Relaxed structures: Ir(001) on WO3(001) (monoclinic tungsten trioxide structure)

The metal film is strained to fit the substrate, and the learned potential PET-MAD placed it. DFT then relaxed the substrate's upper half and the film's two nearest planes, with the rest of the film rigid.

The substrate's slab alone (48 O and 16 W atoms), relaxed in r2SCAN+rVV10:
64
Lattice="7.2767 0 0 0 7.4324 0 0 0 34.748" pbc="T T F"
O 5.544 0.292 5.5
O 2.495 3.862 5.516
O 0.443 0.199 7.166
W 5.81 0.164 7.158
O 0.349 3.53 7.195
W 2.249 3.606 7.164
O 2.436 1.771 7.266
O 6.014 5.604 7.262
O 5.695 1.956 7.661
O 1.993 5.554 7.687
O 4.001 7.247 7.718
O 4.058 3.915 7.767
W 5.916 3.893 7.898
W 2.147 7.356 7.901
O 1.942 3.378 9.484
O 6.154 7.291 9.467
O 1.895 0.189 9.588
O 6.216 4.09 9.584
W 5.929 0.155 11.164
O 4.07 0.284 11.188
O 6.212 1.935 11.239
W 2.243 3.537 11.184
O 4.108 3.466 11.165
O 2.493 5.518 11.187
O 2.046 1.812 11.741
O 5.605 5.664 11.728
W 2.287 7.246 11.736
W 5.888 3.876 11.767
O 0.48 4.001 11.773
O 0.415 7.172 11.783
O 5.633 3.509 13.427
O 2.609 7.055 13.41
O 5.634 0.377 13.523
O 2.61 3.924 13.506
W 5.958 0.188 15.197
O 0.552 0.26 15.15
O 2.639 1.768 15.204
O 0.488 3.431 15.16
W 2.36 3.556 15.167
O 6.197 5.62 15.189
O 5.752 1.914 15.747
W 6.005 3.897 15.747
O 2.032 5.497 15.695
O 4.174 7.148 15.744
O 4.136 3.966 15.768
W 2.316 7.276 15.769
O 2.029 3.341 17.348
O 6.351 7.241 17.345
O 6.305 4.06 17.448
O 2.091 0.141 17.466
W 6.101 0.081 19.031
W 2.331 3.537 19.035
O 4.246 0.188 19.218
O 6.256 1.882 19.237
O 4.19 3.521 19.162
O 2.552 5.477 19.276
O 2.234 1.829 19.67
O 0.621 3.906 19.738
O 5.811 5.665 19.672
W 5.997 3.833 19.767
O 0.527 7.236 19.767
W 2.439 7.266 19.776
O 5.75 3.564 21.413
O 2.704 7.142 21.435

The strained film alone (32 Ir atoms), relaxed in r2SCAN+rVV10:
32
Lattice="7.2767 0 0 0 7.4324 0 0 0 34.748" pbc="T T F"
Ir 0.839 0.993 23.573
Ir 4.478 0.993 23.573
Ir 2.659 2.851 23.573
Ir 6.297 2.851 23.573
Ir 0.839 4.709 23.573
Ir 4.478 4.709 23.573
Ir 2.659 6.567 23.573
Ir 6.297 6.567 23.573
Ir 2.659 0.993 25.49
Ir 6.297 0.993 25.49
Ir 0.84 2.852 25.49
Ir 4.478 2.852 25.49
Ir 2.659 4.71 25.49
Ir 6.297 4.71 25.49
Ir 0.84 6.568 25.49
Ir 4.478 6.568 25.49
Ir 0.84 0.994 27.496
Ir 4.478 0.994 27.496
Ir 2.659 2.852 27.496
Ir 6.297 2.852 27.496
Ir 0.84 4.71 27.496
Ir 4.478 4.71 27.496
Ir 2.659 6.568 27.496
Ir 6.297 6.568 27.496
Ir 2.659 0.994 29.413
Ir 6.297 0.994 29.413
Ir 0.84 2.852 29.413
Ir 4.478 2.852 29.413
Ir 2.659 4.71 29.413
Ir 6.297 4.71 29.413
Ir 0.84 6.568 29.413
Ir 4.478 6.568 29.413
